Relaxed point defects in LaAlO3 (Pm-3m)

Each is one defect in a periodic cell, named by the atoms that it adds and removes. Nearby atoms may have rearranged, and its site needn't be the most stable one. Unless it was free, the lattice is the bulk crystal's, which may come from another functional.

One interstitial Al atom (Al17La16O48, charge +2, atomic moments summing to 0.7 μB), loosely relaxed in r2SCAN:
81
Lattice="7.5744 7.5744 0 7.5744 0 -7.5744 0 7.5744 -7.5744" pbc="T T T"
La 11.35 11.36 -15.137
O 7.709 6.112 -13.444
O 7.712 9.056 -13.421
O 11.4 9.751 -13.187
O 11.337 13.068 -13.173
Al 13.203 13.27 -13.232
Al 9.562 9.608 -13.145
O 5.795 5.795 -11.387
O 5.774 9.373 -11.384
O 9.396 13.125 -11.354
La 7.568 3.75 -11.317
La 7.596 7.581 -11.342
O 9.409 9.688 -11.333
La 11.341 11.439 -11.302
O 9.384 7.584 -9.573
Al 13.178 9.589 -9.551
O 13.153 11.418 -9.558
Al 9.454 5.641 -9.459
Al 5.721 5.692 -9.492
O 3.817 5.835 -9.541
O 3.82 9.335 -9.517
Al 5.721 9.476 -9.491
Al 9.454 9.527 -9.46
O 11.323 9.465 -9.522
O 7.515 1.971 -9.395
O 7.589 5.562 -9.405
O 5.86 7.582 -9.384
O 7.588 9.609 -9.431
O 7.518 13.195 -9.378
Al 9.447 13.346 -9.445
O 9.545 3.704 -9.25
O 9.545 11.463 -9.25
La 14.285 7.591 -7.768
La 4.11 7.582 -7.653
La 3.774 3.808 -7.562
La 7.536 3.789 -7.587
O 5.658 5.605 -7.563
O 13.086 5.562 -7.598
O 9.508 5.794 -7.569
La 7.62 7.585 -7.559
La 11.174 7.587 -7.588
O 9.481 9.372 -7.569
O 5.678 9.559 -7.564
O 13.108 9.624 -7.595
La 7.537 11.377 -7.589
O 2.09 6.046 -7.507
O 2.072 9.117 -7.504
Al 1.359 7.575 -6.833
O 9.265 3.792 -5.843
O 12.958 7.588 -5.751
O 9.263 11.379 -5.849
Al 5.628 1.903 -5.656
Al 5.703 5.641 -5.661
Al 9.448 5.672 -5.669
O 7.577 5.856 -5.721
O 5.541 7.585 -5.705
O 7.577 9.316 -5.697
Al 5.702 9.526 -5.663
Al 9.447 9.497 -5.669
O 3.759 2.105 -5.62
O 5.951 3.729 -5.622
O 3.83 5.411 -5.586
Al 1.992 5.558 -5.565
O 9.611 7.584 -5.579
O 5.948 11.44 -5.632
O 2.252 7.573 -5.378
O 1.839 2.044 -3.778
O 1.809 5.477 -3.757
O 5.746 5.671 -3.806
La 7.574 7.582 -3.822
La 11.339 7.59 -3.788
O 5.719 9.504 -3.807
La 3.768 3.722 -3.722
La 7.569 3.842 -3.741
La 3.871 7.59 -3.73
O 5.592 7.586 -2.093
O 9.358 7.585 -2.128
O 5.58 3.754 -1.978
Al 5.604 5.585 -1.977
O 3.748 5.701 -1.977
Al 1.872 1.823 -1.868

O in place of one La atom (Al16La15O49, charge -1), loosely relaxed in r2SCAN:
80
Lattice="7.5744 7.5744 0 7.5744 0 -7.5744 0 7.5744 -7.5744" pbc="T T T"
Al 9.422 9.412 -13.285
O 11.362 9.479 -13.264
Al 13.284 13.31 -13.157
O 7.568 5.613 -13.07
O 7.571 9.524 -13.137
O 9.497 11.348 -13.131
O 5.651 7.561 -12.795
La 7.634 7.564 -11.397
O 13.22 9.75 -11.42
La 7.592 11.345 -11.373
La 11.305 11.338 -11.367
O 9.574 5.791 -11.338
La 3.77 7.559 -11.297
O 9.502 9.335 -11.332
O 13.141 12.946 -11.315
O 5.704 7.562 -9.676
O 7.556 5.618 -9.551
Al 13.293 9.388 -9.574
O 9.494 11.353 -9.61
Al 9.451 5.661 -9.465
Al 9.455 9.464 -9.458
Al 5.674 5.647 -9.447
O 3.789 5.655 -9.388
O 1.979 7.562 -9.442
O 11.397 9.407 -9.384
Al 5.672 9.477 -9.443
O 7.556 9.506 -9.449
Al 9.421 13.287 -9.448
O 11.393 5.718 -9.314
O 9.4 7.563 -9.312
O 5.663 3.677 -9.143
O 5.675 11.452 -9.141
O 9.493 2.046 -7.58
La 7.591 3.707 -7.577
O 9.374 5.524 -7.581
O 5.738 5.866 -7.579
O 13.472 6.345 -7.58
La 3.659 7.564 -7.581
La 7.497 7.567 -7.581
La 11.196 7.561 -7.579
O 14.316 7.568 -7.578
O 13.446 8.768 -7.578
O 5.64 9.247 -7.578
O 9.452 9.607 -7.579
La 7.599 11.42 -7.578
La 11.3 11.399 -7.577
O 9.436 13.061 -7.581
O 5.665 3.677 -6.014
O 5.677 11.452 -6.019
O 3.789 5.655 -5.771
O 11.393 5.718 -5.844
O 9.401 7.562 -5.846
O 11.397 9.406 -5.776
Al 5.674 5.646 -5.712
Al 1.846 5.712 -5.713
Al 9.452 5.658 -5.697
O 1.982 7.562 -5.717
Al 5.672 9.478 -5.713
O 7.556 9.502 -5.709
Al 9.455 9.464 -5.7
Al 5.718 1.813 -5.583
O 7.557 5.622 -5.607
O 1.918 3.777 -5.549
O 5.704 7.562 -5.483
La 3.771 7.559 -3.857
La 3.73 3.763 -3.795
O 5.569 5.374 -3.843
O 9.573 5.79 -3.823
La 7.637 7.564 -3.763
O 9.502 9.334 -3.827
La 7.591 11.347 -3.792
O 5.645 2.175 -3.736
O 5.656 7.562 -2.364
O 7.567 5.612 -2.088
O 1.923 3.775 -2.028
Al 5.71 5.737 -2
O 7.57 9.527 -2.023
Al 1.848 1.838 -1.874
O 3.787 1.905 -1.894
La 3.734 3.731 -0.002

O in place of one La atom (Al16La15O49, charge -3), loosely relaxed in r2SCAN:
80
Lattice="7.5744 7.5744 0 7.5744 0 -7.5744 0 7.5744 -7.5744" pbc="T T T"
La 11.387 11.374 -15.133
Al 9.425 9.43 -13.293
O 11.351 9.463 -13.128
O 9.476 11.354 -13.147
Al 13.276 13.255 -13.079
O 5.626 7.552 -13.018
O 7.59 5.635 -12.926
La 7.587 7.597 -11.428
O 9.332 9.359 -11.352
O 5.809 9.602 -11.354
O 13.393 9.698 -11.385
La 11.344 11.347 -11.364
O 9.656 13.36 -11.367
La 7.599 3.775 -11.319
La 3.781 7.578 -11.329
O 13.073 13.12 -11.282
O 7.596 5.698 -9.632
O 5.698 7.588 -9.586
O 11.361 9.485 -9.633
O 9.468 11.359 -9.589
Al 9.496 5.687 -9.454
Al 5.689 9.486 -9.459
Al 9.479 9.469 -9.465
Al 13.29 9.451 -9.485
O 7.585 1.995 -9.432
Al 5.693 5.691 -9.435
O 1.982 7.582 -9.449
O 5.697 11.397 -9.364
Al 9.425 13.289 -9.45
O 5.682 3.803 -9.303
O 3.791 5.688 -9.273
O 11.415 5.716 -9.265
O 9.477 7.579 -9.338
O 7.583 9.468 -9.301
O 13.597 6.605 -8.021
La 7.579 3.681 -7.578
La 3.801 3.796 -7.587
O 9.316 5.561 -7.568
O 5.867 5.83 -7.571
La 3.678 7.578 -7.575
La 7.585 7.571 -7.575
La 11.418 7.589 -7.559
O 5.535 9.359 -7.569
O 13.049 9.395 -7.603
O 2.057 9.604 -7.576
O 9.633 9.588 -7.578
La 7.615 11.38 -7.577
O 9.348 13.069 -7.58
O 5.809 12.954 -7.269
O 5.677 3.783 -5.852
O 3.793 5.691 -5.885
O 11.351 5.686 -5.78
O 9.468 7.582 -5.807
O 7.591 9.476 -5.846
Al 5.715 1.842 -5.726
O 7.568 1.966 -5.737
Al 1.86 5.71 -5.71
Al 5.687 5.686 -5.705
Al 9.474 5.677 -5.675
O 1.956 7.569 -5.709
Al 5.684 9.478 -5.673
Al 9.484 9.472 -5.693
O 5.665 11.338 -5.714
O 1.908 3.788 -5.569
O 3.798 1.886 -5.542
O 7.582 5.69 -5.516
O 5.706 7.589 -5.546
O 5.478 5.5 -3.858
La 3.784 3.76 -3.797
La 7.577 3.77 -3.818
O 2.114 5.77 -3.766
La 3.765 7.592 -3.844
La 7.62 7.608 -3.759
O 9.366 9.382 -3.802
O 5.651 7.651 -2.406
O 7.587 5.622 -2.235
Al 5.725 5.773 -2.053
O 3.798 1.91 -2.016
O 1.947 3.797 -1.988
Al 1.867 1.867 -1.86

O in place of one La atom (Al16La15O49, charge -5), loosely relaxed in r2SCAN:
80
Lattice="7.5744 7.5744 0 7.5744 0 -7.5744 0 7.5744 -7.5744" pbc="T T T"
Al 9.1 9.355 -13.473
Al 13.282 13.271 -13.306
O 11.341 13.229 -13.242
O 9.481 7.564 -13.099
O 13.247 11.35 -13.135
O 7.577 9.405 -12.336
O 5.699 5.809 -11.372
La 11.342 7.633 -11.419
La 11.35 11.285 -11.418
O 9.426 13.065 -11.385
La 7.564 7.449 -11.345
O 9.707 9.634 -11.319
La 7.621 11.382 -11.303
O 13.329 11.347 -9.669
O 9.559 7.535 -9.635
Al 5.634 5.653 -9.485
Al 9.517 5.654 -9.497
O 13.103 7.554 -9.458
O 7.58 9.329 -9.518
Al 5.678 9.441 -9.486
Al 9.479 9.44 -9.495
Al 13.269 9.418 -9.466
O 11.351 9.532 -9.48
O 11.346 13.14 -9.542
O 9.4 3.783 -9.368
O 7.567 5.756 -9.439
Al 9.455 13.28 -9.439
O 5.595 7.538 -9.287
O 9.362 11.342 -9.288
La 7.537 3.802 -7.701
O 12.939 9.624 -7.651
O 5.611 5.482 -7.597
O 2.017 5.745 -7.58
O 9.525 5.818 -7.602
La 3.724 7.564 -7.558
La 7.584 7.562 -7.578
La 11.473 7.606 -7.58
O 9.423 9.261 -7.602
O 2.255 9.366 -7.644
O 5.762 9.606 -7.601
La 3.758 11.284 -7.571
La 11.321 11.316 -7.576
La 7.546 11.467 -7.592
O 5.593 13.066 -7.593
O 7.571 1.784 -6.94
Al 6.038 1.789 -5.879
O 9.399 3.72 -5.865
O 5.739 7.537 -5.874
O 9.465 11.34 -5.854
O 7.578 5.666 -5.777
O 13.209 7.557 -5.766
Al 5.707 5.636 -5.706
Al 9.447 5.646 -5.711
Al 1.859 5.697 -5.727
O 3.88 9.408 -5.716
Al 5.706 9.443 -5.708
Al 9.453 9.437 -5.701
O 11.282 9.423 -5.727
O 7.579 9.481 -5.663
O 7.569 13.122 -5.672
O 5.759 3.705 -5.581
O 3.808 5.66 -5.628
O 9.401 7.541 -5.532
La 11.39 7.6 -3.864
O 1.927 2.032 -3.806
La 3.863 3.678 -3.845
O 1.84 5.514 -3.811
O 5.753 5.774 -3.825
O 5.671 9.302 -3.815
La 7.594 11.315 -3.82
O 5.439 1.715 -3.737
La 7.576 7.549 -3.688
O 9.592 7.559 -2.121
O 7.58 9.458 -2.078
O 5.787 3.771 -2.03
O 3.805 5.548 -1.976
Al 1.886 1.848 -1.883
O 3.802 1.996 -1.906
Al 5.694 5.697 -1.888
O 7.58 5.697 -1.913

O in place of one La atom (Al16La15O49, charge -2, atomic moments summing to 0.8 μB), loosely relaxed in r2SCAN:
80
Lattice="7.5744 7.5744 0 7.5744 0 -7.5744 0 7.5744 -7.5744" pbc="T T T"
Al 9.412 9.413 -13.292
O 11.353 9.494 -13.153
O 9.479 11.354 -13.151
Al 13.279 13.279 -13.169
O 7.566 5.607 -12.964
O 5.596 7.567 -12.967
La 7.584 7.587 -11.447
O 9.351 9.35 -11.353
O 13.345 9.67 -11.406
O 9.666 13.345 -11.405
La 11.323 11.317 -11.349
O 13.048 13.046 -11.349
O 7.564 5.671 -9.656
O 5.688 7.565 -9.658
O 11.352 9.454 -9.607
O 9.472 11.354 -9.609
O 7.557 1.973 -9.458
Al 5.672 5.672 -9.468
O 1.961 7.558 -9.46
Al 13.274 9.422 -9.455
Al 9.459 9.46 -9.472
Al 9.422 13.275 -9.453
Al 9.462 5.673 -9.45
Al 5.673 9.464 -9.449
O 5.659 3.779 -9.308
O 3.78 5.675 -9.312
O 9.46 7.567 -9.316
O 7.567 9.477 -9.317
O 11.405 5.696 -9.201
O 5.681 11.407 -9.199
La 7.548 3.654 -7.582
La 3.801 3.799 -7.579
O 9.261 5.526 -7.579
O 5.824 5.828 -7.58
O 14.617 7.049 -7.577
La 3.651 7.546 -7.578
La 7.543 7.546 -7.58
La 11.364 7.632 -7.577
O 5.525 9.258 -7.579
O 13.054 9.36 -7.58
O 9.6 9.6 -7.579
La 7.633 11.367 -7.582
O 9.365 13.051 -7.579
O 11.406 5.682 -5.956
O 5.697 11.407 -5.958
O 5.676 3.78 -5.852
O 3.779 5.656 -5.847
O 9.476 7.567 -5.843
O 7.566 9.46 -5.842
Al 5.7 1.848 -5.704
O 7.558 1.963 -5.699
Al 1.847 5.701 -5.704
Al 5.672 5.672 -5.692
Al 9.462 5.673 -5.71
O 1.976 7.558 -5.699
Al 5.672 9.462 -5.709
Al 9.459 9.46 -5.687
O 3.778 1.897 -5.551
O 1.882 3.779 -5.549
O 7.564 5.689 -5.503
O 5.67 7.564 -5.502
La 3.762 0.008 -3.754
O 5.77 2.095 -3.753
La 3.747 3.744 -3.809
La 0.006 3.759 -3.754
La 7.58 3.759 -3.831
O 5.476 5.471 -3.81
O 2.094 5.772 -3.753
La 3.763 7.582 -3.829
O 9.349 9.348 -3.806
La 7.584 7.586 -3.714
O 7.566 5.598 -2.189
O 5.609 7.566 -2.195
O 3.779 1.903 -2.006
O 1.918 3.779 -2.008
Al 5.703 5.704 -1.989
Al 1.838 1.838 -1.867
O 2.015 2.017 -0.005
La 3.731 3.731 -0.003
O 6.069 6.07 -0.005

O in place of one La atom (Al16La15O49, charge -4, atomic moments summing to 0.9 μB), loosely relaxed in r2SCAN:
80
Lattice="7.5744 7.5744 0 7.5744 0 -7.5744 0 7.5744 -7.5744" pbc="T T T"
Al 9.305 9.37 -13.384
Al 13.276 13.266 -13.307
O 11.339 13.194 -13.23
O 9.532 7.548 -13.054
O 13.252 11.342 -13.13
O 7.565 9.474 -12.489
O 5.707 5.802 -11.369
La 7.571 7.453 -11.392
O 9.669 9.634 -11.357
La 11.365 11.305 -11.407
O 9.425 13.076 -11.387
La 7.611 11.417 -11.307
O 9.545 7.54 -9.667
O 13.319 11.347 -9.674
O 7.578 9.346 -9.568
O 11.351 13.154 -9.552
Al 5.652 5.654 -9.482
Al 9.496 5.659 -9.493
Al 5.68 9.442 -9.505
Al 9.474 9.44 -9.512
Al 13.269 9.422 -9.457
O 11.351 9.524 -9.477
O 7.568 5.731 -9.421
O 13.105 7.559 -9.441
Al 9.448 13.282 -9.435
O 9.403 3.785 -9.349
O 5.598 7.542 -9.301
O 9.378 11.341 -9.31
La 7.53 3.736 -7.666
O 5.618 5.464 -7.598
O 2.027 5.738 -7.579
O 9.542 5.833 -7.604
La 3.713 7.56 -7.58
La 7.574 7.567 -7.593
La 11.46 7.588 -7.593
O 9.424 9.262 -7.61
O 2.228 9.387 -7.646
O 5.752 9.615 -7.611
O 13.017 9.677 -7.641
La 3.762 11.298 -7.59
La 11.317 11.329 -7.588
La 7.549 11.473 -7.586
O 5.58 13.064 -7.595
O 7.614 1.544 -6.803
O 9.379 3.73 -5.881
O 5.693 7.548 -5.885
O 9.465 11.333 -5.857
Al 5.835 1.801 -5.787
O 7.577 5.677 -5.793
O 13.146 7.544 -5.754
Al 5.7 5.647 -5.71
Al 1.866 5.693 -5.725
Al 9.452 5.655 -5.718
O 3.829 9.439 -5.711
Al 5.691 9.446 -5.715
Al 9.462 9.439 -5.708
O 7.576 9.459 -5.668
O 11.325 9.45 -5.737
O 7.569 13.137 -5.673
O 5.756 3.725 -5.565
O 3.808 5.636 -5.618
O 9.44 7.55 -5.53
O 5.477 1.709 -3.775
O 1.914 2.036 -3.807
La 3.838 3.709 -3.834
O 1.838 5.49 -3.806
O 5.759 5.799 -3.825
La 3.799 7.596 -3.827
La 11.383 7.57 -3.843
O 5.678 9.302 -3.814
La 7.587 11.326 -3.822
La 7.586 7.562 -3.682
O 5.767 3.774 -2.054
O 9.588 7.56 -2.121
O 3.8 5.567 -1.992
O 7.581 9.465 -1.997
Al 1.891 1.851 -1.881
O 3.805 1.983 -1.933
Al 5.704 5.703 -1.884
O 7.581 5.69 -1.911

O in place of one Al atom (Al15La16O49, charge +1), loosely relaxed in r2SCAN:
80
Lattice="7.5744 7.5744 0 7.5744 0 -7.5744 0 7.5744 -7.5744" pbc="T T T"
La 11.301 11.299 -15.077
O 7.577 5.891 -13.359
Al 13.266 13.276 -13.265
O 9.139 9.215 -13.171
O 11.372 13.142 -13.162
O 7.815 9.19 -13.09
La 11.313 11.297 -11.474
O 5.782 5.711 -11.363
O 9.338 5.665 -11.368
La 15.113 11.351 -11.356
O 9.728 9.451 -11.275
O 13.135 9.462 -11.345
La 11.35 15.11 -11.347
La 7.533 7.473 -11.24
O 7.575 9.583 -9.653
O 3.776 5.801 -9.561
O 11.349 5.812 -9.599
Al 5.648 5.664 -9.458
Al 9.472 5.676 -9.466
O 5.793 7.572 -9.475
O 9.332 7.567 -9.454
Al 5.691 9.477 -9.493
Al 13.254 9.481 -9.455
O 9.576 11.361 -9.46
O 13.118 11.358 -9.471
Al 9.476 13.265 -9.475
O 7.562 5.566 -9.37
O 3.792 9.351 -9.369
Al 9.435 9.457 -9.394
O 7.568 13.145 -9.379
O 11.351 9.348 -9.289
O 9.234 1.855 -7.659
La 7.619 3.804 -7.57
O 1.986 5.714 -7.566
O 5.553 5.67 -7.566
O 9.567 5.693 -7.582
O 13.143 5.68 -7.58
La 11.337 7.516 -7.584
La 7.552 7.57 -7.56
O 5.876 9.464 -7.607
O 9.275 9.462 -7.567
La 7.529 11.361 -7.596
La 11.341 11.416 -7.642
O 5.869 1.904 -7.537
La 3.789 7.652 -7.545
O 3.934 9.653 -5.858
O 11.293 9.658 -5.856
O 7.554 5.865 -5.78
Al 5.482 1.912 -5.709
O 5.866 3.75 -5.673
O 9.251 3.892 -5.668
Al 1.841 5.589 -5.68
Al 5.677 5.684 -5.686
Al 9.456 5.727 -5.68
O 5.541 7.568 -5.687
O 9.618 7.586 -5.683
O 13.13 7.625 -5.702
Al 5.726 9.475 -5.692
Al 9.441 9.473 -5.69
O 5.893 11.391 -5.669
O 9.263 11.352 -5.7
O 3.746 5.556 -5.574
O 2.143 7.568 -5.65
O 7.573 9.304 -5.533
O 2.033 1.909 -3.811
O 5.588 1.885 -3.847
La 7.61 3.834 -3.785
O 5.777 5.669 -3.796
O 9.366 5.712 -3.782
La 3.825 7.613 -3.793
La 7.553 7.563 -3.789
La 3.772 3.805 -3.742
Al 1.895 1.886 -1.972
O 7.57 9.577 -2.041
O 2.008 3.781 -1.89
O 5.548 3.783 -1.918
Al 5.655 5.666 -1.896
O 5.79 7.576 -1.876
O 9.351 7.578 -1.934
La 7.557 7.534 -0.082

O in place of one Al atom (Al15La16O49, charge -1), loosely relaxed in r2SCAN:
80
Lattice="7.5744 7.5744 0 7.5744 0 -7.5744 0 7.5744 -7.5744" pbc="T T T"
La 11.331 11.318 -15.049
O 8.665 9.005 -13.727
O 7.57 5.84 -13.278
O 11.382 13.159 -13.214
Al 13.264 13.264 -13.228
O 7.541 9.463 -13.028
La 11.218 11.222 -11.511
La 11.28 7.679 -11.42
La 7.665 11.363 -11.368
O 9.41 5.821 -11.346
La 3.816 7.53 -11.34
La 7.64 7.582 -11.293
O 13.213 9.583 -11.339
La 15.09 11.37 -11.333
O 13.292 13.138 -11.347
O 9.534 9.288 -11.202
O 5.825 7.584 -9.615
O 9.59 11.385 -9.61
O 7.573 1.996 -9.545
Al 5.665 5.681 -9.463
Al 9.486 5.673 -9.469
O 3.788 5.835 -9.461
O 11.358 5.809 -9.529
O 3.798 9.333 -9.482
Al 5.687 9.48 -9.485
O 7.568 9.596 -9.481
Al 9.492 13.268 -9.458
O 7.578 5.573 -9.418
Al 9.474 9.47 -9.41
Al 13.266 9.479 -9.449
O 7.569 13.149 -9.432
O 5.598 3.793 -9.306
O 1.778 7.584 -9.261
O 9.352 7.559 -9.259
O 11.39 9.36 -9.325
O 9.489 2.236 -7.747
La 7.639 3.824 -7.563
O 9.518 5.524 -7.588
O 5.637 5.84 -7.569
O 13.221 5.797 -7.575
La 11.365 7.543 -7.603
La 7.554 7.567 -7.571
O 5.75 9.335 -7.591
O 9.404 9.648 -7.562
La 7.557 11.346 -7.594
La 11.371 11.392 -7.627
O 9.466 13.052 -7.57
O 5.815 1.744 -7.547
La 3.772 7.675 -7.518
O 9.617 7.586 -5.87
O 5.844 3.778 -5.836
O 2.153 7.403 -5.773
O 5.872 11.38 -5.79
Al 5.58 1.896 -5.702
O 3.766 2.053 -5.747
O 3.785 5.486 -5.653
Al 1.865 5.587 -5.671
Al 5.68 5.685 -5.68
Al 9.465 5.74 -5.675
O 7.56 5.885 -5.727
Al 5.716 9.47 -5.675
Al 9.462 9.462 -5.685
O 3.914 9.619 -5.747
O 5.579 0.021 -5.558
O 7.573 9.306 -5.637
O 9.311 3.952 -5.485
O 5.539 7.568 -5.546
O 9.294 11.333 -5.494
O 5.669 2.036 -3.82
La 3.803 3.806 -3.768
O 5.733 5.526 -3.797
O 9.434 5.926 -3.758
La 7.535 7.574 -3.793
O 9.515 9.257 -3.817
O 1.996 3.79 -2.119
Al 1.882 1.883 -1.984
O 5.8 7.563 -2
Al 5.649 5.659 -1.922
O 5.543 3.784 -1.763
La 7.514 7.44 -0.098

O in place of one Al atom (Al15La16O49, charge -3), loosely relaxed in r2SCAN:
80
Lattice="7.5744 7.5744 0 7.5744 0 -7.5744 0 7.5744 -7.5744" pbc="T T T"
La 7.702 7.697 -15.033
O 9.303 7.422 -13.259
O 5.842 7.555 -13.307
O 13.109 11.377 -13.285
Al 13.259 13.256 -13.304
O 9.459 10.192 -12.02
La 7.55 7.512 -11.469
La 11.27 7.637 -11.471
La 11.371 11.367 -11.493
O 5.843 9.406 -11.351
O 9.608 13.199 -11.399
O 13.147 13.285 -11.387
La 7.552 3.787 -11.331
La 3.805 7.536 -11.333
O 9.229 9.094 -11.111
O 7.57 5.815 -9.654
O 11.354 9.61 -9.695
O 9.579 15.111 -9.58
O 5.812 3.783 -9.512
Al 5.682 5.666 -9.463
Al 9.471 5.693 -9.466
O 13.102 7.574 -9.502
Al 5.688 9.442 -9.47
Al 13.243 9.468 -9.492
O 5.816 11.343 -9.516
O 9.32 11.317 -9.454
Al 9.462 13.218 -9.509
O 9.333 3.798 -9.445
O 5.54 7.554 -9.435
O 9.638 7.554 -9.435
O 11.36 13.107 -9.38
O 15.128 9.338 -9.32
Al 9.479 9.444 -9.344
O 7.567 9.336 -9.204
O 2.039 9.394 -7.73
La 3.816 3.824 -7.62
O 5.834 5.606 -7.585
O 9.285 5.857 -7.615
La 7.537 7.53 -7.601
La 11.397 7.533 -7.632
O 5.529 9.474 -7.602
O 12.982 9.482 -7.613
La 7.539 11.397 -7.625
O 9.34 13.224 -7.622
O 5.838 13.253 -7.605
La 7.726 3.696 -7.475
La 3.678 7.704 -7.464
O 9.698 9.436 -7.541
La 3.721 11.256 -7.545
O 9.686 4.018 -6.002
O 7.396 2.036 -5.893
O 7.594 9.653 -5.887
O 3.801 5.835 -5.845
O 11.39 5.926 -5.813
Al 5.614 1.884 -5.7
O 2.095 3.776 -5.714
Al 1.9 5.625 -5.702
Al 5.68 5.673 -5.7
Al 9.47 5.76 -5.723
O 5.934 7.544 -5.712
Al 5.749 9.453 -5.702
Al 9.473 9.471 -5.681
O 5.453 3.786 -5.646
O 9.272 7.6 -5.613
O 3.972 9.254 -5.562
O 7.569 13.037 -5.571
O 3.776 1.705 -5.476
O 7.559 5.51 -5.543
La 7.561 3.725 -3.861
La 3.802 3.813 -3.77
O 2.038 5.614 -3.783
O 5.519 5.703 -3.804
La 7.551 7.543 -3.756
O 5.92 9.46 -3.802
O 9.275 9.528 -3.8
O 3.792 1.997 -2.11
O 7.567 5.765 -2.072
Al 1.885 1.878 -1.953
Al 5.672 5.682 -1.912
O 3.79 5.511 -1.741

O in place of one Al atom (Al15La16O49, charge -5), loosely relaxed in r2SCAN:
80
Lattice="7.5744 7.5744 0 7.5744 0 -7.5744 0 7.5744 -7.5744" pbc="T T T"
La 11.314 11.279 -15.056
La 7.691 7.747 -15.029
O 5.875 7.569 -13.274
Al 13.312 13.258 -13.278
O 13.137 11.378 -13.193
La 7.824 11.278 -11.528
La 11.314 11.253 -11.472
O 5.729 5.714 -11.393
La 7.829 7.562 -11.45
O 9.513 13.2 -11.377
La 11.354 15.007 -11.393
O 6.725 9.4 -11.322
O 9.526 9.529 -11.239
Al 5.712 9.466 -9.674
O 5.913 3.791 -9.585
O 9.729 7.544 -9.576
O 2.091 7.562 -9.603
O 5.916 11.349 -9.639
Al 5.716 5.69 -9.505
Al 9.506 5.68 -9.46
O 7.611 5.891 -9.515
O 13.118 7.564 -9.471
Al 13.301 9.463 -9.519
O 11.414 9.645 -9.514
O 11.408 13.055 -9.531
Al 9.51 13.249 -9.468
O 9.293 3.812 -9.422
O 5.514 7.597 -9.444
Al 9.507 9.457 -9.429
O 9.36 11.374 -9.375
O 7.668 9.281 -9.187
O 3.778 9.696 -9.204
O 13.255 9.533 -7.699
La 7.569 11.332 -7.669
La 3.893 3.742 -7.605
O 5.718 5.584 -7.603
O 1.963 5.76 -7.619
O 9.474 5.816 -7.603
La 7.569 7.576 -7.616
La 11.466 7.583 -7.644
O 9.539 9.356 -7.592
O 5.742 9.57 -7.585
O 5.739 13.17 -7.599
La 7.659 3.669 -7.516
La 3.716 7.74 -7.533
O 7.457 2.067 -5.961
O 11.381 9.255 -5.985
O 2.128 3.778 -5.819
O 9.67 3.928 -5.759
Al 1.952 5.627 -5.751
O 5.927 7.567 -5.777
O 7.592 5.523 -5.704
Al 5.717 5.67 -5.699
Al 9.493 5.727 -5.735
O 3.85 5.832 -5.706
O 11.41 5.879 -5.743
O 3.958 9.319 -5.697
Al 5.769 9.473 -5.724
Al 9.539 9.462 -5.722
O 7.632 9.666 -5.714
O 7.621 13.039 -5.711
O 5.511 3.776 -5.579
O 1.831 7.427 -5.642
O 9.297 7.577 -5.593
Al 5.666 1.878 -5.456
La 3.758 7.691 -3.942
O 4.616 1.865 -3.801
O 1.902 2.004 -3.822
La 0.02 3.798 -3.797
O 1.935 5.556 -3.798
O 5.691 5.808 -3.813
La 7.578 7.536 -3.771
O 5.746 9.399 -3.821
La 3.79 3.899 -3.743
O 7.603 9.289 -1.997
Al 1.934 1.903 -1.946
Al 5.732 5.668 -1.926
O 7.619 5.849 -1.919
O 3.826 5.477 -1.848
O 1.838 1.794 -0.141

O in place of one Al atom (Al15La16O49, charge -2, atomic moments summing to 0.9 μB), loosely relaxed in r2SCAN:
80
Lattice="7.5744 7.5744 0 7.5744 0 -7.5744 0 7.5744 -7.5744" pbc="T T T"
La 11.32 11.284 -15.069
O 8.374 9.151 -13.67
O 7.574 5.835 -13.278
O 11.383 13.12 -13.223
Al 13.267 13.261 -13.234
O 7.354 9.488 -12.789
La 11.265 7.671 -11.45
La 11.226 11.228 -11.509
O 9.43 5.864 -11.351
La 7.528 3.8 -11.323
La 3.815 7.529 -11.328
La 7.662 7.569 -11.313
O 13.234 9.598 -11.33
La 7.646 11.405 -11.345
O 13.291 13.106 -11.348
O 9.569 9.273 -11.203
O 5.855 7.576 -9.648
O 9.599 11.377 -9.638
O 7.596 2.003 -9.526
Al 5.68 5.672 -9.455
Al 9.487 5.676 -9.469
O 3.797 5.819 -9.479
O 11.364 5.83 -9.521
O 3.82 9.309 -9.514
Al 5.682 9.478 -9.496
O 7.562 9.615 -9.522
Al 9.502 13.255 -9.471
O 7.587 5.551 -9.417
Al 9.477 9.468 -9.41
Al 13.282 9.472 -9.434
O 7.579 13.132 -9.438
O 5.604 3.782 -9.292
O 1.78 7.56 -9.31
O 11.404 9.352 -9.302
O 5.542 11.372 -9.307
O 9.339 7.562 -9.24
La 3.821 3.827 -7.621
O 9.527 5.495 -7.592
O 13.239 5.829 -7.57
O 5.631 5.872 -7.578
La 7.54 7.547 -7.577
La 11.386 7.542 -7.6
O 5.747 9.327 -7.596
O 9.377 9.669 -7.568
La 7.552 11.352 -7.594
O 9.473 13.022 -7.589
La 7.597 15.041 -7.646
O 5.849 1.725 -7.52
La 7.717 3.716 -7.534
La 3.725 7.708 -7.52
O 5.828 3.8 -5.863
O 2.146 7.395 -5.856
O 9.631 7.581 -5.888
O 3.749 2.066 -5.787
O 5.882 11.373 -5.807
Al 5.548 1.909 -5.676
Al 1.887 5.605 -5.681
Al 5.683 5.682 -5.698
Al 9.469 5.733 -5.685
O 7.564 5.899 -5.722
Al 5.731 9.466 -5.673
Al 9.461 9.465 -5.693
O 3.928 9.623 -5.718
O 3.799 5.464 -5.647
O 7.581 9.291 -5.641
O 5.537 0.013 -5.527
O 9.293 3.94 -5.498
O 5.531 7.567 -5.536
O 9.283 11.343 -5.485
O 5.546 2.087 -3.794
La 3.804 3.825 -3.779
O 5.749 5.53 -3.793
O 9.432 5.905 -3.774
La 7.542 7.582 -3.787
O 9.516 9.254 -3.823
O 2.011 3.808 -2.159
Al 1.92 1.893 -1.987
O 5.822 7.571 -2.007
Al 5.659 5.677 -1.907
O 2.038 2.15 -0.217
